Relaxed structures: Fm-3m NaCl(100) on Cmme Pb2OClF(010)

2 cells of NaCl(100) on 1 of Pb2OClF(010), with [010] along [100]; the film is strained by +3.3% and +3.1% in the plane and −1.1% along its normal. The learned potential PET-MAD placed the film on the substrate, for up to three pairs of terminations. DFT then relaxed up to 6 Å on each side of the interface, with the rest of the substrate held and the rest of the film rigid, and the same atoms of each slab alone.

The interface (20 Cl, 6 F, 14 Na, 6 O and 12 Pb atoms), relaxed in r2SCAN+rVV10:
58
Lattice="5.7265 0 0 0 5.7346 0 0 0 50.4" pbc="T T F"
Cl 0.005 4.505 6.686
Pb 0 1.211 8.111
Pb 2.863 4.424 8.16
O 1.449 0.045 9.444
O 4.272 0.05 9.443
F 1.478 2.909 9.467
F 4.249 2.906 9.47
Pb 5.723 4.495 10.729
Pb 2.86 1.296 10.777
Cl 0 1.28 12.603
Cl 2.863 4.455 12.603
Pb 2.863 1.272 14.417
Pb 0 4.463 14.417
O 1.432 0 15.72
O 4.295 0 15.72
F 1.432 2.867 15.72
F 4.295 2.867 15.72
Pb 0 1.272 17.023
Pb 2.863 4.463 17.023
Cl 2.863 1.28 18.837
Cl 0 4.455 18.837
Pb 2.855 4.428 20.636
Pb 5.718 1.228 20.699
F 1.476 2.831 21.964
F 4.234 2.83 21.965
O 1.447 5.666 21.97
O 4.263 5.667 21.971
Pb 2.854 1.297 23.261
Pb 5.718 4.492 23.293
Cl 5.715 1.323 24.549
Cl 2.835 1.15 27.127
Cl 5.695 4.061 27.141
Na 5.697 1.179 27.213
Na 2.832 4.018 27.276
Na 2.83 1.158 29.911
Cl 5.693 1.171 29.948
Na 5.692 4.038 29.915
Cl 2.829 4.026 29.96
Cl 2.827 1.163 32.693
Na 5.69 1.163 32.693
Na 2.827 4.03 32.693
Cl 5.69 4.03 32.693
Na 2.827 1.163 35.438
Cl 5.69 1.163 35.438
Cl 2.827 4.03 35.438
Na 5.69 4.03 35.438
Cl 2.827 1.163 38.183
Na 5.69 1.163 38.183
Na 2.827 4.03 38.183
Cl 5.69 4.03 38.183
Na 2.841 1.17 40.95
Cl 5.691 1.162 40.919
Cl 2.828 4.029 40.919
Na 5.704 4.038 40.95
Na 5.696 1.165 43.626
Na 2.832 4.032 43.626
Cl 2.831 1.162 43.727
Cl 5.694 4.029 43.727

The strained slab of Fm-3m NaCl(100) alone (14 Cl and 14 Na atoms), relaxed in r2SCAN+rVV10:
28
Lattice="5.7265 0 0 0 5.7346 0 0 0 30.24" pbc="T T F"
Cl 2.823 1.155 6.831
Cl 5.686 4.022 6.831
Na 5.686 1.155 6.931
Na 2.823 4.023 6.931
Na 2.822 1.155 9.611
Cl 5.684 1.155 9.641
Cl 2.821 4.022 9.641
Na 5.685 4.022 9.611
Cl 2.819 1.155 12.376
Na 5.683 1.155 12.376
Na 2.819 4.022 12.376
Cl 5.683 4.022 12.376
Na 2.819 1.155 15.121
Cl 5.683 1.155 15.121
Cl 2.819 4.022 15.121
Na 5.683 4.022 15.121
Cl 2.819 1.155 17.865
Na 5.683 1.155 17.865
Na 2.819 4.022 17.865
Cl 5.683 4.022 17.865
Na 2.833 1.163 20.632
Cl 5.684 1.154 20.602
Cl 2.82 4.022 20.602
Na 5.697 4.03 20.632
Na 5.688 1.157 23.309
Na 2.825 4.024 23.309
Cl 2.824 1.154 23.409
Cl 5.687 4.022 23.409
